Relaxed structures: P-4m2 AlInP2(100) [zincblende (110)] on Fm-3m MgO(100)

3 cells of AlInP2(100) on 8 of MgO(100), with [001] along [011]; the film is strained by +4.0% and −1.4% in the plane and −1.2% along its normal. The learned potential PET-MAD placed the film on the substrate, for up to three pairs of terminations. DFT then relaxed up to 6 Å on each side of the interface, with the rest of the substrate held and the rest of the film rigid, and the same atoms of each slab alone.

The interface (15 Al, 15 In, 72 Mg, 72 O and 30 P atoms), relaxed in r2SCAN+rVV10:
204
Lattice="5.9181 0 0 0 11.8363 0 0 0 50.4" pbc="T T F"
Mg 2.956 0 6.592
Mg 5.915 0 6.592
O 1.477 1.479 6.576
O 4.436 1.479 6.576
Mg 2.956 2.959 6.592
Mg 5.915 2.959 6.592
O 1.477 4.438 6.576
O 4.436 4.438 6.576
Mg 2.956 5.918 6.592
Mg 5.915 5.918 6.592
O 1.477 7.397 6.576
O 4.436 7.397 6.576
Mg 2.956 8.877 6.592
Mg 5.915 8.877 6.592
O 1.477 10.357 6.576
O 4.436 10.357 6.576
O 2.956 0 8.699
O 5.915 0 8.699
Mg 1.477 1.479 8.68
Mg 4.436 1.479 8.68
O 2.956 2.959 8.699
O 5.915 2.959 8.699
Mg 1.477 4.439 8.68
Mg 4.436 4.439 8.68
O 2.956 5.918 8.699
O 5.915 5.918 8.699
Mg 1.477 7.397 8.68
Mg 4.436 7.397 8.68
O 2.956 8.877 8.699
O 5.915 8.877 8.699
Mg 1.477 10.357 8.68
Mg 4.436 10.357 8.68
Mg 2.957 0 10.775
Mg 5.916 0 10.775
O 1.478 1.479 10.792
O 4.437 1.479 10.792
Mg 2.957 2.959 10.775
Mg 5.916 2.959 10.775
O 1.478 4.438 10.792
O 4.437 4.438 10.792
Mg 2.957 5.918 10.775
Mg 5.916 5.918 10.775
O 1.478 7.397 10.792
O 4.437 7.397 10.792
Mg 2.957 8.877 10.775
Mg 5.916 8.877 10.775
O 1.478 10.356 10.792
O 4.437 10.356 10.792
O 0 0 12.875
O 2.959 0 12.875
Mg 1.48 1.48 12.875
Mg 4.439 1.48 12.875
O 0 2.959 12.875
O 2.959 2.959 12.875
Mg 1.48 4.439 12.875
Mg 4.439 4.439 12.875
O 0 5.918 12.875
O 2.959 5.918 12.875
Mg 1.48 7.398 12.875
Mg 4.439 7.398 12.875
O 0 8.877 12.875
O 2.959 8.877 12.875
Mg 1.48 10.357 12.875
Mg 4.439 10.357 12.875
Mg 0 0 14.967
Mg 2.959 0 14.967
O 1.48 1.48 14.967
O 4.439 1.48 14.967
Mg 0 2.959 14.967
Mg 2.959 2.959 14.967
O 1.48 4.439 14.967
O 4.439 4.439 14.967
Mg 0 5.918 14.967
Mg 2.959 5.918 14.967
O 1.48 7.398 14.967
O 4.439 7.398 14.967
Mg 0 8.877 14.967
Mg 2.959 8.877 14.967
O 1.48 10.357 14.967
O 4.439 10.357 14.967
O 0 0 17.06
O 2.959 0 17.06
Mg 1.48 1.48 17.06
Mg 4.439 1.48 17.06
O 0 2.959 17.06
O 2.959 2.959 17.06
Mg 1.48 4.439 17.06
Mg 4.439 4.439 17.06
O 0 5.918 17.06
O 2.959 5.918 17.06
Mg 1.48 7.398 17.06
Mg 4.439 7.398 17.06
O 0 8.877 17.06
O 2.959 8.877 17.06
Mg 1.48 10.357 17.06
Mg 4.439 10.357 17.06
O 1.476 1.462 19.139
O 4.438 1.461 19.145
Mg 2.951 2.959 19.149
O 1.476 4.457 19.139
O 4.438 4.457 19.145
Mg 2.962 -0.001 19.166
Mg 5.915 -0.001 19.166
Mg 0.003 2.959 19.155
Mg 2.962 5.919 19.167
Mg 5.915 5.919 19.166
O 1.48 7.418 19.155
O 4.442 7.419 19.19
Mg 2.971 8.877 19.167
Mg 5.911 8.877 19.161
O 1.48 10.336 19.154
O 4.442 10.335 19.19
Mg 4.437 1.49 21.236
O 2.946 2.959 21.168
O 5.915 2.959 21.199
Mg 4.437 4.429 21.236
Mg 1.483 7.396 21.199
Mg 1.483 10.358 21.199
Mg 1.469 1.484 21.254
Mg 1.469 4.435 21.254
O 0.026 5.954 21.277
O 2.933 5.962 21.262
Mg 4.446 7.395 21.344
Mg 4.446 10.36 21.344
O 0.026 11.8 21.277
O 2.933 11.792 21.261
O 0.068 8.877 21.399
O 2.909 8.877 21.391
O 4.39 1.526 23.236
O 4.39 4.392 23.236
O 1.499 1.499 23.279
Mg 2.948 2.959 23.253
O 1.499 4.42 23.28
Mg 2.998 0.081 23.398
Mg 5.889 2.959 23.401
Mg 2.998 5.837 23.399
O 4.455 7.347 23.361
O 4.455 10.408 23.361
Mg 5.85 0.142 23.469
Mg 5.85 5.776 23.469
Mg 3.074 8.878 23.623
Mg 5.81 8.878 23.607
O 1.636 7.289 24.105
O 1.635 10.467 24.105
Al 1.188 7.047 25.92
Al 1.188 10.71 25.92
P 0.025 0.978 25.981
P 0.024 4.945 25.982
P 5.701 8.879 26.11
Al 1.053 2.962 26.578
In 4.304 0.888 27.912
In 4.304 5.035 27.913
P 2.642 6.927 27.866
P 2.643 10.833 27.866
P 2.816 2.961 28.059
In 4.215 8.88 28.086
P 5.887 0.988 29.92
P 5.887 4.936 29.92
Al 1.335 6.895 29.901
Al 1.335 10.865 29.901
Al 1.327 2.962 29.962
P 5.915 8.88 29.958
In 4.294 0.988 31.904
P 2.684 2.963 31.903
In 4.294 4.933 31.904
P 2.684 6.909 31.903
In 4.294 8.878 31.904
P 2.684 10.854 31.903
P 5.903 0.979 33.879
Al 1.335 2.954 33.879
P 5.903 4.924 33.879
Al 1.335 6.899 33.879
P 5.903 8.87 33.879
Al 1.335 10.845 33.879
In 4.294 0.988 35.854
P 2.684 2.963 35.853
In 4.294 4.933 35.854
P 2.684 6.909 35.853
In 4.294 8.878 35.854
P 2.684 10.854 35.853
P 5.903 0.979 37.829
Al 1.335 2.954 37.829
P 5.903 4.924 37.829
Al 1.335 6.899 37.829
P 5.903 8.87 37.829
Al 1.335 10.845 37.829
In 4.28 0.983 39.771
P 2.655 2.956 39.815
In 4.28 4.929 39.771
P 2.655 6.902 39.815
In 4.28 8.874 39.771
P 2.655 10.847 39.815
P 5.88 0.981 41.797
Al 1.312 2.954 41.835
P 5.88 4.926 41.797
Al 1.312 6.899 41.835
P 5.88 8.872 41.797
Al 1.312 10.845 41.835
In 3.867 0.981 43.287
In 3.867 4.926 43.287
In 3.867 8.872 43.287
P 2.509 2.953 43.881
P 2.509 6.899 43.881
P 2.509 10.844 43.881

The strained slab of P-4m2 AlInP2(100) [zincblende (110)] alone (15 Al, 15 In and 30 P atoms), relaxed in r2SCAN+rVV10:
60
Lattice="5.9181 0 0 0 11.8363 0 0 0 32" pbc="T T F"
P 5.803 0.989 6.924
P 5.805 4.935 6.926
P 5.803 8.881 6.925
Al 0.94 2.961 7.61
Al 0.94 6.908 7.61
Al 0.94 10.853 7.61
In 4.301 0.99 9.004
In 4.301 4.935 9.005
In 4.301 8.881 9.004
P 2.699 2.963 9.163
P 2.699 6.908 9.163
P 2.699 10.853 9.163
P 5.864 0.989 11.069
Al 1.314 2.962 11.127
P 5.865 4.935 11.069
Al 1.314 6.908 11.127
P 5.864 8.881 11.069
Al 1.314 10.853 11.127
In 4.286 0.987 13.077
P 2.676 2.962 13.076
In 4.286 4.932 13.077
P 2.676 6.908 13.076
In 4.286 8.877 13.077
P 2.676 10.853 13.076
P 5.895 0.978 15.051
Al 1.327 2.953 15.051
P 5.895 4.923 15.051
Al 1.327 6.899 15.051
P 5.895 8.869 15.051
Al 1.327 10.844 15.051
In 4.286 0.987 17.027
P 2.676 2.962 17.026
In 4.286 4.932 17.027
P 2.676 6.908 17.026
In 4.286 8.877 17.027
P 2.676 10.853 17.026
P 5.895 0.978 19.001
Al 1.327 2.953 19.001
P 5.895 4.923 19.001
Al 1.327 6.899 19.001
P 5.895 8.869 19.001
Al 1.327 10.844 19.001
In 4.272 0.982 20.943
In 4.272 4.928 20.943
In 4.272 8.873 20.943
P 2.647 2.955 20.988
P 2.647 6.901 20.988
P 2.647 10.846 20.988
P 5.872 0.98 22.97
Al 1.304 2.953 23.007
P 5.872 4.925 22.97
Al 1.304 6.899 23.007
P 5.872 8.871 22.97
Al 1.304 10.844 23.007
In 3.859 0.98 24.46
In 3.859 4.925 24.46
In 3.859 8.871 24.46
P 2.501 2.952 25.053
P 2.501 6.898 25.053
P 2.501 10.843 25.053

The interface (15 Al, 15 In, 72 Mg, 72 O and 30 P atoms), relaxed in r2SCAN+rVV10:
204
Lattice="5.9181 0 0 0 11.8363 0 0 0 51.2" pbc="T T F"
Mg 2.956 0 6.814
Mg 5.915 0 6.814
O 1.477 1.479 6.798
O 4.436 1.479 6.798
Mg 2.956 2.959 6.814
Mg 5.915 2.959 6.814
O 1.477 4.438 6.798
O 4.436 4.438 6.798
Mg 2.956 5.918 6.814
Mg 5.915 5.918 6.814
O 1.477 7.397 6.798
O 4.436 7.397 6.798
Mg 2.956 8.877 6.814
Mg 5.915 8.877 6.814
O 1.477 10.357 6.798
O 4.436 10.357 6.798
O 2.956 0 8.921
O 5.915 0 8.921
Mg 1.477 1.479 8.902
Mg 4.436 1.479 8.902
O 2.956 2.959 8.921
O 5.915 2.959 8.921
Mg 1.477 4.439 8.902
Mg 4.436 4.439 8.902
O 2.956 5.918 8.921
O 5.915 5.918 8.921
Mg 1.477 7.397 8.902
Mg 4.436 7.397 8.902
O 2.956 8.877 8.921
O 5.915 8.877 8.921
Mg 1.477 10.357 8.902
Mg 4.436 10.357 8.902
Mg 2.957 0 10.996
Mg 5.916 0 10.996
O 1.478 1.479 11.014
O 4.437 1.479 11.014
Mg 2.957 2.959 10.996
Mg 5.916 2.959 10.996
O 1.478 4.438 11.014
O 4.437 4.438 11.014
Mg 2.957 5.918 10.996
Mg 5.916 5.918 10.996
O 1.478 7.397 11.014
O 4.437 7.397 11.014
Mg 2.957 8.877 10.996
Mg 5.916 8.877 10.996
O 1.478 10.356 11.014
O 4.437 10.356 11.014
O 0 0 13.096
O 2.959 0 13.096
Mg 1.48 1.48 13.096
Mg 4.439 1.48 13.096
O 0 2.959 13.096
O 2.959 2.959 13.096
Mg 1.48 4.439 13.096
Mg 4.439 4.439 13.096
O 0 5.918 13.096
O 2.959 5.918 13.096
Mg 1.48 7.398 13.096
Mg 4.439 7.398 13.096
O 0 8.877 13.096
O 2.959 8.877 13.096
Mg 1.48 10.357 13.096
Mg 4.439 10.357 13.096
Mg 0 0 15.189
Mg 2.959 0 15.189
O 1.48 1.48 15.189
O 4.439 1.48 15.189
Mg 0 2.959 15.189
Mg 2.959 2.959 15.189
O 1.48 4.439 15.189
O 4.439 4.439 15.189
Mg 0 5.918 15.189
Mg 2.959 5.918 15.189
O 1.48 7.398 15.189
O 4.439 7.398 15.189
Mg 0 8.877 15.189
Mg 2.959 8.877 15.189
O 1.48 10.357 15.189
O 4.439 10.357 15.189
O 0 0 17.281
O 2.959 0 17.281
Mg 1.48 1.48 17.281
Mg 4.439 1.48 17.281
O 0 2.959 17.281
O 2.959 2.959 17.281
Mg 1.48 4.439 17.281
Mg 4.439 4.439 17.281
O 0 5.918 17.281
O 2.959 5.918 17.281
Mg 1.48 7.398 17.281
Mg 4.439 7.398 17.281
O 0 8.877 17.281
O 2.959 8.877 17.281
Mg 1.48 10.357 17.281
Mg 4.439 10.357 17.281
O 1.483 1.466 19.374
O 4.438 1.468 19.37
Mg 2.964 2.959 19.375
Mg 5.915 2.959 19.372
O 1.483 4.452 19.374
O 4.438 4.45 19.37
Mg 0.002 5.923 19.385
Mg 2.963 5.923 19.385
O 1.485 7.412 19.406
O 4.441 7.41 19.389
Mg 0.006 8.877 19.393
Mg 2.962 8.877 19.39
O 1.485 10.343 19.406
O 4.441 10.344 19.389
Mg 0.002 11.831 19.385
Mg 2.963 11.832 19.385
O 2.966 2.959 21.442
O 5.912 2.959 21.417
Mg 1.485 1.481 21.459
Mg 4.437 1.481 21.477
Mg 1.485 4.437 21.459
Mg 4.437 4.437 21.477
O 2.985 5.94 21.503
O 5.904 5.944 21.481
Mg 1.496 7.398 21.536
Mg 4.442 7.396 21.478
Mg 1.496 10.356 21.536
Mg 4.442 10.359 21.479
O 2.985 11.815 21.503
O 5.904 11.81 21.481
O 3.008 8.877 21.579
O 5.89 8.877 21.563
O 1.455 1.512 23.484
Mg 0.011 2.959 23.486
O 1.455 4.407 23.484
Mg 0.037 0.053 23.569
O 4.461 1.502 23.557
Mg 2.938 2.959 23.56
O 4.461 4.416 23.557
Mg 0.038 5.865 23.57
O 1.482 7.363 23.584
O 1.482 10.392 23.584
Mg 2.922 0.076 23.659
Mg 2.922 5.842 23.659
Mg 0.068 8.877 23.681
Mg 2.909 8.877 23.769
O 4.503 7.344 23.973
O 4.503 10.41 23.971
P 2.816 0.965 26.315
P 2.816 4.954 26.315
In 4.258 6.991 26.394
P 2.683 8.878 26.391
In 4.258 10.764 26.394
In 4.197 2.96 26.766
P 0.149 6.92 28.212
P 0.149 10.835 28.212
Al 1.549 0.927 28.276
P 0.257 2.96 28.273
Al 1.549 4.992 28.276
Al 1.499 8.878 28.361
In 4.476 6.9 30.227
In 4.476 10.856 30.227
P 2.863 0.985 30.277
In 4.482 2.96 30.253
P 2.863 4.935 30.277
P 2.872 8.878 30.301
Al 1.507 0.987 32.229
P 0.157 2.958 32.229
Al 1.507 4.933 32.229
P 0.157 6.903 32.229
Al 1.507 8.878 32.229
P 0.157 10.848 32.229
P 2.856 0.996 34.204
In 4.466 2.966 34.205
P 2.856 4.942 34.204
In 4.466 6.911 34.205
P 2.856 8.887 34.204
In 4.466 10.857 34.205
Al 1.507 0.987 36.179
P 0.157 2.958 36.179
Al 1.507 4.933 36.179
P 0.157 6.903 36.179
Al 1.507 8.878 36.179
P 0.157 10.848 36.179
P 2.856 0.996 38.154
In 4.466 2.966 38.155
P 2.856 4.942 38.154
In 4.466 6.911 38.155
P 2.856 8.887 38.154
In 4.466 10.857 38.155
Al 1.49 0.999 40.101
Al 1.49 4.945 40.101
Al 1.49 8.89 40.101
P 0.13 2.972 40.157
P 0.13 6.917 40.157
P 0.13 10.863 40.157
P 2.878 0.997 42.059
P 2.878 4.942 42.059
P 2.878 8.887 42.059
In 4.476 2.969 42.214
In 4.476 6.914 42.214
In 4.476 10.86 42.214
Al 1.127 0.999 43.618
Al 1.127 4.945 43.618
Al 1.127 8.89 43.618
P 0.067 2.97 44.285
P 0.067 6.915 44.285
P 0.067 10.86 44.285

The strained slab of P-4m2 AlInP2(100) [zincblende (110)] alone (15 Al, 15 In and 30 P atoms), relaxed in r2SCAN+rVV10:
60
Lattice="5.9181 0 0 0 11.8363 0 0 0 32" pbc="T T F"
P 2.85 0.988 6.943
P 2.85 4.933 6.943
P 2.85 8.879 6.943
In 4.22 2.96 7.524
In 4.22 6.906 7.524
In 4.22 10.851 7.524
Al 1.667 0.988 8.99
P 0.308 2.961 9.027
Al 1.667 4.934 8.99
P 0.308 6.907 9.027
Al 1.667 8.879 8.99
P 0.308 10.852 9.027
P 2.994 0.989 11.017
In 4.616 2.962 11.042
P 2.995 4.934 11.017
In 4.616 6.907 11.042
P 2.994 8.88 11.017
In 4.616 10.852 11.042
Al 1.665 0.988 12.999
P 0.315 2.959 12.999
Al 1.665 4.934 12.999
P 0.315 6.904 12.999
Al 1.665 8.879 12.999
P 0.315 10.85 12.999
P 3.015 0.998 14.974
In 4.624 2.967 14.975
P 3.015 4.943 14.974
In 4.624 6.913 14.975
P 3.015 8.888 14.974
In 4.624 10.858 14.975
Al 1.665 0.988 16.95
P 0.315 2.959 16.95
Al 1.665 4.934 16.95
P 0.315 6.904 16.95
Al 1.665 8.879 16.95
P 0.315 10.85 16.95
P 3.015 0.998 18.924
In 4.624 2.967 18.925
P 3.015 4.943 18.924
In 4.624 6.913 18.925
P 3.015 8.888 18.924
In 4.624 10.858 18.925
Al 1.648 1 20.871
P 0.288 2.973 20.927
Al 1.648 4.946 20.871
P 0.288 6.918 20.927
Al 1.648 8.891 20.871
P 0.288 10.864 20.927
P 3.036 0.998 22.829
P 3.036 4.943 22.829
P 3.036 8.889 22.829
In 4.634 2.97 22.984
In 4.634 6.915 22.984
In 4.634 10.861 22.984
Al 1.285 1 24.388
Al 1.285 4.946 24.388
Al 1.285 8.891 24.388
P 0.225 2.971 25.055
P 0.225 6.916 25.055
P 0.225 10.862 25.055
